Computed properties of Cs2SnIClBr2 (Immm)

Cs2SnIClBr2 was derived from Cs2PbCl2Br2 (I4/mmm; itself a constructed crystal) by replacing Pb by Sn, then replacing 50% of the Cl by I in an ordered pattern.

The geometry is from r2SCAN (our DFT code, 500 eV cutoff) under symmetry constraints. Single-point runs followed with the hybrid HSE06 (VASP). Values from PBEsol (our DFT code) follow a separate relaxation.

Computing times, on virtual CPUs of a shared AMD EPYC server
Method | k-points | One run
r2SCAN (our DFT code) | 5×5×5 | 85 s on 1 CPU
PBEsol (our DFT code) | 5×5×5 | 37 s on 1 CPU
LAK (VASP) | 5×5×5 | not given
HSE06 (VASP) | 3×3×3 | not given
DD-PBE0 (our DFT code) | 3×3×3 | 57 s on 1 CPU
One run is the wall time to compute the 7-atom cell from scratch, at fixed geometry with those k-points, plus any analysis of its bands, orbitals and charges, which differs between methods. One run of DD-PBE0 (our DFT code) leaves out the run for its permittivity.

A machine-learned potential finds that this structure, once disturbed, distorts and gains at least 16 meV per atom. Spin-orbit coupling is left out of the properties listed below, though the crystal holds I. The formation energy's elemental references include the Br2 molecule and the I2 molecule.

data_Cs2SnIClBr2
_symmetry_space_group_name_H-M 'Immm'
_symmetry_Int_Tables_number 71
_cell_length_a 5.566
_cell_length_b 6.115
_cell_length_c 18.488
_cell_angle_alpha 90
_cell_angle_beta 90
_cell_angle_gamma 90
loop_
_atom_site_label
_atom_site_fract_x
_atom_site_fract_y
_atom_site_fract_z
I1 0 0.5 0
Cl1 0.5 0 0
Br1 0 0 0.1612
Cs1 0 0 0.3547
Sn1 0 0 0

At 0 K, r2SCAN finds it unstable, with imaginary vibration at the zone centre (down to 64i cm⁻¹).

Property | r2SCAN | HSE06 | PBEsol
Band gap (eV) | 1.15 | 1.41 | 0.86
Formation energy (eV/atom) | −1.610 | n/a | −1.475
Volume per atom (Å³) | 44.95 | n/a | 43.17
Harmonic-mean electron mass (m_e) | 0.143 | n/a | 0.125
Harmonic-mean hole mass (m_e) | 0.14 | n/a | 0.12

In r2SCAN the gap is direct; the valence edge is mainly Sn s and I p; the conduction edge is mainly Sn p. OFR2 in the program VASP has no result, as it failed a test of convergence.